Relaxed surfaces of Sr3SiO5 (P4/ncc)

Miller indices refer to the conventional cell with roughly a = 6.9 Å, c = 10.7 Å. A slab's termination, or an adsorbate's site, needn't be the most stable one. Unless it was free, the lattice is the bulk crystal's, which may come from another functional.

A (201) slab (80 O, 16 Si and 48 Sr atoms), relaxed in PBEsol with the first 68 atoms held:
144
Lattice="6.9243 0 0 0 22.5899 0 0 0 30.4533" pbc="T T F"
O 4.123 6.443 12.203
O 5.801 12.074 12.254
Sr 1.313 10.267 12.357
Sr 2.149 21.562 12.357
O 3.462 15.456 12.649
O 5.801 17.597 12.643
O 4.123 0.638 12.694
O 0.661 19.64 12.816
O 2.339 2.682 12.867
O 0 4.822 12.861
Sr 4.775 10.011 13.153
Sr 5.611 21.306 13.153
O 2.339 8.204 13.256
O 0.661 13.835 13.307
Sr 3.462 18.25 13.548
Si 3.462 7.05 13.579
Sr 0 7.145 13.61
Si 0 18.345 13.579
O 2.801 11.56 13.851
O 1.123 17.191 13.902
Sr 4.775 4.089 14.005
Sr 5.611 15.384 14.005
O 1.123 0.123 14.291
O 2.801 5.755 14.342
O 3.462 20.573 14.296
O 6.263 2.167 14.464
O 4.586 7.798 14.514
O 0 9.939 14.509
Sr 1.313 3.833 14.801
Sr 2.149 15.128 14.801
O 4.586 13.321 14.904
O 6.263 18.952 14.954
Sr 3.462 0.777 15.196
Si 0 0.872 15.227
Si 3.462 12.167 15.227
Sr 0 12.262 15.257
O 4.123 16.677 15.499
O 5.801 22.308 15.55
Sr 2.149 9.206 15.653
Sr 1.313 20.501 15.653
O 3.462 3.1 15.944
O 5.801 5.24 15.939
O 4.123 10.871 15.99
O 0.661 7.284 16.111
O 2.339 12.915 16.162
O 0 15.056 16.157
Sr 5.611 8.95 16.448
Sr 4.775 20.245 16.448
O 0.661 1.479 16.602
O 2.339 18.437 16.551
Sr 3.462 5.893 16.844
Si 0 5.989 16.874
Si 3.462 17.284 16.874
Sr 0 17.379 16.905
O 2.801 21.794 17.147
O 1.123 4.835 17.197
Sr 5.611 3.028 17.301
Sr 4.775 14.323 17.301
O 3.462 8.217 17.592
O 1.123 10.357 17.587
O 2.801 15.988 17.637
O 6.263 12.401 17.759
O 4.586 18.032 17.81
O 0 20.173 17.805
Sr 2.149 2.772 18.096
Sr 1.313 14.067 18.096
O 4.586 0.964 18.199
O 6.263 6.596 18.25
O 1.446 2.626 7.932
O 6.037 4.139 8.143
Sr 1.217 5.506 8.263
Si 0.031 2.909 8.721
Sr 3.761 3.044 8.755
O 6.04 1.544 8.879
Sr 1.256 0.18 9.166
O 4.864 19.853 9.191
O 5.547 8.314 9.314
O 3.187 5.21 9.393
O 2.34 20.681 9.731
O 1.081 9.294 9.887
O 0.017 17.152 9.889
Sr 5.838 10.868 10.011
Sr 4.836 22.25 9.974
O 0.509 3.523 10.191
Sr 0.189 19.321 10.185
Si 3.588 19.648 10.198
O 0.608 6.676 10.274
Sr 3.328 8.238 10.293
Si 6.866 8.19 10.264
O 2.886 1.289 10.493
Sr 5.519 5.213 10.626
Sr 4.905 16.495 10.62
O 3.034 18.167 10.627
O 3.794 10.416 11.032
O 1.151 12.539 11.025
O 6.91 22.306 11.115
O 6.102 14.499 11.262
O 4.553 3.085 11.515
Sr 2.041 4.911 11.549
Sr 1.312 16.171 11.451
O 4.152 20.393 11.57
O 6.372 8.672 11.777
Si 3.458 1.924 11.917
Si 6.914 13.252 11.924
Sr 6.865 2.049 12.033
Sr 3.457 13.07 12.002
Sr 3.522 10.99 18.421
Si 0.004 11.115 18.536
Si 3.472 22.377 18.53
Sr 0.006 22.559 18.452
O 4.015 4.367 18.677
Sr 1.421 8.128 18.905
O 5.833 9.954 18.938
O 6.235 15.236 18.883
Sr 2.15 19.457 19.002
O 4.284 21.13 19.191
O 3.476 13.323 19.339
O 2.311 0.5 19.429
O 6.593 2.622 19.421
Sr 4.868 7.826 19.827
O 0.428 17.462 19.827
Sr 5.481 19.134 19.833
O 0.576 11.75 19.961
Sr 0.134 4.8 20.161
Si 3.521 4.849 20.189
O 2.854 6.363 20.179
O 2.953 9.515 20.262
Si 6.799 15.981 20.256
Sr 3.274 16.308 20.268
Sr 4.548 2.171 20.442
Sr 5.551 13.379 20.479
O 2.381 3.745 20.566
O 3.445 18.477 20.565
O 1.122 14.948 20.722
O 4.84 4.725 21.139
O 0.275 7.829 21.06
Sr 2.207 12.859 21.287
O 5.523 15.776 21.262
O 4.346 11.495 21.574
Sr 6.626 9.995 21.699
Si 3.431 10.13 21.733
Sr 2.245 7.533 22.19
O 4.349 8.9 22.311
O 2.016 10.413 22.521
